Relaxed structures from a DFT study of these cases:
- bulk polar (Pca21) HfO2; stress-free
- bulk rock-salt VN; stress-free
- a shorted capacitor of polar (Pca21) HfO2 (111) between N-ended VN(111) electrodes; 6 cation planes thick, rock-salt VN strained to fit the film, abrupt single-domain model

They can include metastable forms, forms that only their symmetry keeps from distorting, and reference structures, such as a clean host or a free molecule. Many lattices were held, and may come from another functional. Learned potentials proposed many of the starting structures, and made any amorphous part.

A periodic stack of film and electrode (24 Hf, 35 N, 48 O and 28 V atoms), relaxed in r2SCAN+rVV10 with its third lattice vector free:
135
Lattice="-3.4706 6.1986 0 -7.2375 0 0 -0.8199 3.4939 31.6321" pbc="T T T"
Hf -8.906 3.29 0.034
Hf -5.144 3.22 0.063
O -3.389 2.041 0.539
O -9.035 5.369 0.844
O -6.985 3.124 0.913
O -0.602 0.455 1.618
O -4.567 3.739 1.946
O -6.822 6.228 2.063
O -1.854 3.26 2.232
O -5.462 1.226 2.686
Hf -3.5 2.058 2.743
Hf -7.262 2.157 2.802
Hf -8.65 5.29 2.91
Hf -5.13 5.382 3.027
O -6.905 4.138 3.443
O -1.726 1.249 3.744
O -3.208 5.125 3.83
O -4.088 2.577 4.604
O -8.046 5.873 4.861
O -6.814 2.149 4.982
O -5.322 5.365 5.151
O -1.704 3.323 5.618
Hf -7 4.176 5.655
Hf -3.506 4.251 5.773
Hf -1.392 1.22 5.852
Hf -5.142 1.289 5.954
O -10.391 6.244 6.374
O -5.219 3.375 6.697
O -3.197 1.04 6.76
O -7.571 4.688 7.53
O -0.8 1.786 7.797
O -3.045 4.257 7.919
O -5.324 1.269 8.082
O -5.172 5.436 8.553
Hf -3.234 6.283 8.594
Hf -6.975 6.361 8.695
Hf -4.868 3.32 8.783
Hf -8.612 3.398 8.903
O -3.151 2.155 9.303
O -8.69 5.48 9.633
O -6.667 3.155 9.701
O -3.819 6.813 10.47
O -4.251 3.915 10.711
O -6.5 6.363 10.848
O -1.548 3.371 11.033
O -5.173 1.356 11.414
Hf -3.25 2.201 11.536
Hf -6.961 2.266 11.641
Hf -8.31 5.446 11.714
Hf -4.832 5.507 11.808
O -6.598 4.247 12.239
O -1.457 1.412 12.612
O -2.878 5.273 12.623
O -3.872 2.785 13.351
O -7.653 6.137 13.57
O -6.494 2.175 13.826
O -4.986 5.526 13.94
Hf -6.605 4.283 14.442
O -8.566 3.508 14.522
Hf -3.2 4.373 14.521
Hf -4.55 7.531 14.626
Hf -8.299 7.508 14.884
O -10.11 6.349 15.295
O -6.317 7.879 15.612
N -4.861 3.457 15.71
O -7.024 5.259 16.049
V -3.616 2.713 17.233
V -5.829 4.473 17.295
N -7.99 7.64 17.988
N -6.777 3.388 18.089
N -3.998 4.287 18.13
N -2.047 2.546 18.203
N -5.985 5.985 18.316
N -3.35 6.96 18.279
V -7.683 2.281 19.289
V -4.401 5.806 19.298
V -6.449 7.394 19.321
V -2.586 3.979 19.443
V -9.072 6.818 19.388
N -8.58 5.194 20.266
N -7.999 7.882 20.543
N -1.979 2.516 20.658
N -6.612 3.365 20.677
N -3.964 4.378 20.708
N -3.41 7.027 20.674
N -5.884 6.143 20.768
V -8.215 3.84 21.703
V -5.647 4.499 21.667
V -7.643 6.271 21.711
V -3.614 2.781 21.797
V -2.771 5.515 21.813
V -9.442 8.099 21.895
V -4.928 7.27 22.079
N -7.018 4.888 23.029
N -4.994 3.187 23.095
N -2.431 3.997 23.074
N -4.398 5.757 23.093
N -6.535 7.535 23.065
N -11.074 8.503 23.068
N -9.036 6.679 23.175
V -6.503 3.35 24.337
V -8.551 5.112 24.342
V -5.417 8.736 24.335
V -5.891 6.164 24.401
V -3.413 6.984 24.368
V -7.902 7.898 24.42
V -3.882 4.354 24.5
N -8.076 3.743 25.519
N -5.563 4.6 25.459
N -9.498 8.156 25.525
N -3.423 2.955 25.641
N -2.883 5.451 25.591
N -7.46 6.325 25.568
N -4.875 7.216 25.585
V -9.103 6.629 26.619
V -3.883 8.481 26.626
V -6.437 7.659 26.662
V -6.85 4.968 27.059
V -2.728 4.119 27.478
N -8.55 5.144 27.793
N -3.349 6.85 27.832
N -7.983 7.898 27.758
N -5.38 8.841 27.844
N -6.619 3.369 27.916
N -5.959 6.176 28.054
V -8.623 9.083 28.754
V -4.421 6.16 28.931
N -3.986 4.323 28.996
O -8.821 8.227 30.371
O -4.257 7.427 30.528
O -1.879 5.159 30.732
O -6.334 4.764 30.973
Hf -0.938 3.578 31.332
O -6.301 8.77 31.369
Hf -4.666 3.57 31.626
